Relaxed surfaces of CrPt2AuO6 (C2/m)

Miller indices refer to the conventional cell with roughly a = 5.3 Å, b = 9.2 Å, c = 6.3 Å, beta = 106.3°. A slab's termination, or an adsorbate's site, needn't be the most stable one. Unless it was free, the lattice is the bulk crystal's, which may come from another functional.

A (001) slab (8 Au, 8 Cr, 48 O and 16 Pt atoms, net moment 24 μB), relaxed in r2SCAN+U:
80
Lattice="5.3484 9.2093 0 -5.3484 9.2093 0 0 0 26.2465" pbc="T T F"
Au 0.92 4.633 7.158
Au 0.935 13.81 7.161
O 0.878 1.54 9.169
O 0.906 4.611 9.164
O -1.804 6.13 9.18
O 3.543 6.131 9.175
O 0.878 7.677 9.175
O -1.776 9.212 9.18
O 3.57 9.212 9.187
O 0.88 10.749 9.179
O -1.8 12.295 9.175
O 3.541 12.295 9.179
O 0.906 13.816 9.167
O 0.879 16.885 9.173
Pt -0.012 3.04 10.134
Pt -0.011 6.177 10.14
Pt -2.677 7.665 10.133
Pt 2.671 7.664 10.136
Cr -0.046 9.212 10.115
Cr 5.304 9.213 10.111
Pt -2.678 10.761 10.128
Pt 2.672 10.761 10.138
Pt -0.011 12.249 10.14
Pt -0.012 15.386 10.137
Cr -2.676 4.608 10.163
Cr 2.672 4.608 10.153
O -0.886 1.537 11.097
O 1.773 3.091 11.084
O -0.926 4.607 11.128
O 1.772 6.122 11.09
O -0.892 7.679 11.098
O 4.46 7.68 11.094
O -3.597 9.215 11.109
O 1.753 9.212 11.116
O -0.893 10.746 11.094
O 1.773 12.303 11.094
O -0.927 13.818 11.127
O 1.772 15.337 11.09
Au -0.843 4.603 13.137
Au -3.508 9.214 13.112
Au 1.842 9.209 13.119
Au -0.847 13.817 13.135
O -0.755 4.6 15.142
O -3.426 9.208 15.12
O 1.921 9.205 15.127
O -0.756 13.813 15.138
O -0.777 1.514 15.162
O -3.464 6.133 15.154
O 1.885 6.133 15.157
O -0.777 7.687 15.163
O -0.775 10.721 15.163
O -3.464 12.279 15.156
O 1.886 12.273 15.157
O -0.78 16.897 15.158
Pt -1.675 3.053 16.12
Cr 1.042 4.601 16.142
Pt -1.677 6.148 16.119
Pt -4.343 7.637 16.108
Pt 1.005 7.636 16.114
Cr -1.678 9.206 16.091
Cr 3.67 9.205 16.089
Pt -4.341 10.775 16.113
Pt 1.007 10.773 16.117
Pt -1.674 12.262 16.116
Cr 1.041 13.81 16.139
Pt -1.677 15.358 16.118
O 0.117 3.064 17.079
O -2.577 4.601 17.071
O 0.114 6.137 17.08
O -2.551 7.684 17.071
O 2.799 7.683 17.075
O -5.259 9.206 17.078
O 0.088 9.204 17.087
O -2.547 10.728 17.074
O 2.801 10.726 17.076
O 0.116 12.275 17.077
O -2.571 13.809 17.07
O 0.117 15.347 17.074
Au 0.059 9.149 19.093
Au -5.293 9.2 19.086

A (001) slab with H2O added as an adsorbate (8 Au, 8 Cr, 2 H, 49 O and 16 Pt atoms, net moment 24 μB), relaxed in r2SCAN+U with the first 26 atoms held:
83
Lattice="5.3484 9.2093 0 -5.3484 9.2093 0 0 0 26.2465" pbc="T T F"
Au 1.042 4.598 5.915
Au 1.046 13.816 5.915
O 0.861 1.536 7.919
O 0.896 4.604 7.919
O -1.823 6.123 7.926
O 3.525 6.123 7.926
O 0.861 7.673 7.918
O -1.796 9.209 7.926
O 3.553 9.209 7.926
O 0.861 10.745 7.918
O -1.823 12.294 7.927
O 3.526 12.294 7.926
O 0.897 13.814 7.919
O 0.861 16.882 7.918
Pt -0.027 3.035 8.884
Cr 2.657 4.604 8.917
Pt -0.027 6.173 8.883
Pt -2.695 7.661 8.879
Pt 2.654 7.661 8.879
Cr -0.064 9.209 8.856
Cr 5.284 9.209 8.857
Pt -2.695 10.757 8.879
Pt 2.654 10.757 8.879
Pt -0.027 12.245 8.884
Cr 2.657 13.814 8.917
Pt -0.027 15.382 8.884
O 1.754 3.084 9.84
O 1.754 6.125 9.839
O -0.908 7.675 9.841
O 4.441 7.676 9.841
O -0.908 10.742 9.841
O 4.441 10.742 9.841
O 1.754 12.293 9.839
O 1.754 15.334 9.84
O -0.939 4.605 9.874
O -3.612 9.208 9.866
O 1.734 9.209 9.855
O -0.938 13.813 9.874
Au -0.854 4.617 11.879
Au -3.511 9.199 11.879
Au 1.836 9.207 11.857
Au -0.845 13.811 11.879
O -0.762 1.505 13.921
O -0.757 4.618 13.879
O -3.469 6.143 13.912
O 1.891 6.127 13.895
O -0.79 7.691 13.923
O -3.418 9.19 13.9
O 1.927 9.204 13.864
O -0.774 10.712 13.904
O -3.464 12.258 13.901
O 1.899 12.288 13.894
O -0.749 13.809 13.879
O -0.757 16.903 13.913
Cr -1.63 9.234 14.848
Cr 3.652 9.208 14.842
Pt -1.668 3.051 14.861
Cr 1.05 4.602 14.88
Pt -1.669 6.13 14.868
Pt -4.353 7.622 14.877
Pt 1.006 7.643 14.854
Pt -4.329 10.776 14.875
Pt 1.013 10.773 14.858
Pt -1.667 12.263 14.858
Cr 1.041 13.795 14.881
Pt -1.676 15.355 14.858
O 0.128 3.078 15.818
O -2.571 4.593 15.818
O 0.122 6.13 15.817
O 2.797 7.679 15.805
O 0.122 9.215 15.837
O -2.534 10.738 15.826
O 2.804 10.735 15.809
O 0.122 12.278 15.812
O -2.567 13.81 15.803
O 0.116 15.325 15.83
O -2.571 7.634 15.887
O -5.274 9.204 15.9
H -5.184 9.198 16.863
Au -0.634 8.758 17.778
Au -2.803 7.382 17.933
O -3.046 7.09 19.818
H -3.143 7.946 20.252

A (001) slab with H2O added as an adsorbate (8 Au, 8 Cr, 2 H, 49 O and 16 Pt atoms, net moment 24 μB), relaxed in r2SCAN+U with the first 26 atoms held:
83
Lattice="5.3484 9.2093 0 -5.3484 9.2093 0 0 0 26.2465" pbc="T T F"
Au 1.042 4.598 5.915
Au 1.046 13.816 5.915
O 0.861 1.536 7.919
O 0.896 4.604 7.919
O -1.823 6.123 7.926
O 3.525 6.123 7.926
O 0.861 7.673 7.918
O -1.796 9.209 7.926
O 3.553 9.209 7.926
O 0.861 10.745 7.918
O -1.823 12.294 7.927
O 3.526 12.294 7.926
O 0.897 13.814 7.919
O 0.861 16.882 7.918
Pt -0.027 3.035 8.884
Cr 2.657 4.604 8.917
Pt -0.027 6.173 8.883
Pt -2.695 7.661 8.879
Pt 2.654 7.661 8.879
Cr -0.064 9.209 8.856
Cr 5.284 9.209 8.857
Pt -2.695 10.757 8.879
Pt 2.654 10.757 8.879
Pt -0.027 12.245 8.884
Cr 2.657 13.814 8.917
Pt -0.027 15.382 8.884
O 1.754 3.084 9.84
O 1.754 6.125 9.839
O -0.907 7.675 9.841
O 4.441 7.675 9.841
O -0.908 10.742 9.841
O 4.441 10.742 9.841
O 1.754 12.293 9.84
O 1.754 15.334 9.84
O -0.937 4.604 9.878
O -3.615 9.208 9.856
O 1.734 9.209 9.858
O -0.937 13.814 9.879
Au -0.835 4.604 11.885
Au -3.517 9.203 11.858
Au 1.839 9.21 11.863
Au -0.831 13.815 11.888
O -0.749 1.522 13.902
O -0.727 4.603 13.888
O -3.433 6.138 13.917
O 1.923 6.143 13.906
O -0.742 7.677 13.896
O -3.414 9.204 13.865
O 1.941 9.21 13.873
O -0.739 10.738 13.896
O -3.427 12.285 13.9
O 1.917 12.276 13.911
O -0.723 13.816 13.892
O -0.738 16.896 13.918
Cr -1.643 9.208 14.796
Cr 3.704 9.208 14.83
Pt -1.645 3.056 14.868
Cr 1.076 4.605 14.883
Pt -1.642 6.15 14.869
Pt -4.311 7.64 14.88
Pt 1.035 7.64 14.866
Pt -4.314 10.777 14.851
Pt 1.033 10.778 14.871
Pt -1.643 12.267 14.865
Cr 1.072 13.814 14.895
Pt -1.642 15.362 14.874
O 0.153 3.074 15.824
O -2.542 4.604 15.829
O 0.148 6.139 15.83
O -2.501 7.695 15.82
O 2.828 7.689 15.824
O -5.238 9.219 15.841
O 0.098 9.205 15.816
O -2.512 10.723 15.807
O 2.83 10.732 15.828
O 0.145 12.277 15.834
O -2.545 13.812 15.823
O 0.151 15.34 15.838
Au -0.163 0.346 17.768
Au -0.509 9.153 17.754
H -0.723 1.823 19.721
O 4.742 10.072 19.75
H 3.865 9.705 19.923

A (001) slab with NH3 added as an adsorbate (8 Au, 8 Cr, 3 H, 1 N, 48 O and 16 Pt atoms, net moment 24 μB), relaxed in r2SCAN+U with the first 26 atoms held:
84
Lattice="5.3484 9.2093 0 -5.3484 9.2093 0 0 0 26.2465" pbc="T T F"
Au 1.042 4.598 5.915
Au 1.046 13.816 5.915
O 0.861 1.536 7.919
O 0.896 4.604 7.919
O -1.823 6.123 7.926
O 3.525 6.123 7.926
O 0.861 7.673 7.918
O -1.796 9.209 7.926
O 3.553 9.209 7.926
O 0.861 10.745 7.918
O -1.823 12.294 7.927
O 3.526 12.294 7.926
O 0.897 13.814 7.919
O 0.861 16.882 7.918
Pt -0.027 3.035 8.884
Cr 2.657 4.604 8.917
Pt -0.027 6.173 8.883
Pt -2.695 7.661 8.879
Pt 2.654 7.661 8.879
Cr -0.064 9.209 8.856
Cr 5.284 9.209 8.857
Pt -2.695 10.757 8.879
Pt 2.654 10.757 8.879
Pt -0.027 12.245 8.884
Cr 2.657 13.814 8.917
Pt -0.027 15.382 8.884
O 1.754 3.084 9.84
O 1.754 6.125 9.839
O -0.908 7.675 9.841
O 4.441 7.675 9.841
O -0.908 10.742 9.841
O 4.441 10.742 9.841
O 1.754 12.293 9.84
O 1.754 15.334 9.84
O -0.938 4.604 9.878
O -3.615 9.209 9.856
O 1.734 9.209 9.857
O -0.938 13.814 9.878
Au -0.839 4.603 11.887
Au -3.517 9.208 11.858
Au 1.836 9.207 11.862
Au -0.84 13.814 11.887
O -0.758 1.519 13.909
O -0.737 4.601 13.891
O -3.441 6.13 13.907
O 1.905 6.139 13.907
O -0.756 7.682 13.902
O -3.419 9.208 13.865
O 1.932 9.207 13.872
O -0.757 10.732 13.901
O -3.442 12.283 13.91
O 1.906 12.274 13.906
O -0.738 13.813 13.89
O -0.759 16.894 13.906
Cr -1.659 9.207 14.814
Cr 3.693 9.207 14.835
Pt -1.657 3.053 14.869
Cr 1.061 4.602 14.89
Pt -1.656 6.149 14.868
Pt -4.326 7.639 14.858
Pt 1.023 7.638 14.866
Pt -4.326 10.774 14.862
Pt 1.023 10.776 14.864
Pt -1.656 12.265 14.868
Cr 1.061 13.813 14.887
Pt -1.657 15.36 14.869
O 0.138 3.072 15.829
O -2.557 4.603 15.825
O 0.135 6.14 15.832
O -2.525 7.691 15.814
O 2.816 7.685 15.825
O -5.248 9.205 15.835
O 0.093 9.208 15.816
O -2.523 10.723 15.817
O 2.815 10.729 15.824
O 0.135 12.274 15.83
O -2.556 13.812 15.826
O 0.139 15.342 15.826
Au -5.307 9.153 17.82
Au -0.259 9.224 17.808
N 5.265 9.082 19.85
H 4.291 9.083 20.136
H 0.353 17.446 20.201
H 0.376 0.675 20.267

A (001) slab (8 Au, 8 Cr, 48 O and 16 Pt atoms, net moment 24 μB), relaxed in r2SCAN+U with the first 26 atoms held:
80
Lattice="5.3484 9.2093 0 -5.3484 9.2093 0 0 0 26.2465" pbc="T T F"
Au 1.042 4.598 5.915
Au 1.046 13.816 5.915
O 0.861 1.536 7.919
O 0.896 4.604 7.919
O -1.823 6.123 7.926
O 3.525 6.123 7.926
O 0.861 7.673 7.918
O -1.796 9.209 7.926
O 3.553 9.209 7.926
O 0.861 10.745 7.918
O -1.823 12.294 7.927
O 3.526 12.294 7.926
O 0.897 13.814 7.919
O 0.861 16.882 7.918
Pt -0.027 3.035 8.884
Cr 2.657 4.604 8.917
Pt -0.027 6.173 8.883
Pt -2.695 7.661 8.879
Pt 2.654 7.661 8.879
Cr -0.064 9.209 8.856
Cr 5.284 9.209 8.857
Pt -2.695 10.757 8.879
Pt 2.654 10.757 8.879
Pt -0.027 12.245 8.884
Cr 2.657 13.814 8.917
Pt -0.027 15.382 8.884
O 1.754 3.084 9.84
O 1.754 6.125 9.839
O -0.907 7.675 9.84
O 4.441 7.676 9.841
O -0.907 10.742 9.841
O 4.441 10.742 9.841
O 1.754 12.293 9.84
O 1.754 15.334 9.84
O -0.938 4.604 9.878
O -3.615 9.209 9.857
O 1.734 9.209 9.857
O -0.938 13.813 9.878
Au -0.838 4.604 11.887
Au -3.514 9.208 11.86
Au 1.836 9.208 11.861
Au -0.838 13.813 11.887
O -0.756 1.519 13.908
O -0.736 4.603 13.89
O -3.443 6.136 13.907
O 1.906 6.137 13.907
O -0.755 7.686 13.907
O -3.414 9.208 13.869
O 1.936 9.208 13.869
O -0.755 10.729 13.907
O -3.443 12.279 13.906
O 1.906 12.278 13.906
O -0.736 13.812 13.89
O -0.756 16.896 13.907
Cr -1.658 9.208 14.827
Cr 3.69 9.208 14.829
Pt -1.655 3.055 14.868
Cr 1.062 4.603 14.89
Pt -1.655 6.151 14.868
Pt -4.323 7.639 14.864
Pt 1.025 7.639 14.865
Pt -4.323 10.777 14.864
Pt 1.025 10.777 14.864
Pt -1.655 12.264 14.868
Cr 1.062 13.812 14.89
Pt -1.655 15.36 14.868
O 0.137 3.067 15.829
O -2.555 4.604 15.821
O 0.137 6.139 15.829
O -2.526 7.69 15.82
O 2.822 7.689 15.821
O -5.247 9.207 15.827
O 0.099 9.208 15.827
O -2.526 10.726 15.82
O 2.822 10.727 15.821
O 0.137 12.276 15.829
O -2.554 13.812 15.821
O 0.137 15.349 15.829
Au -0.103 9.208 17.828
Au 5.283 9.204 17.829
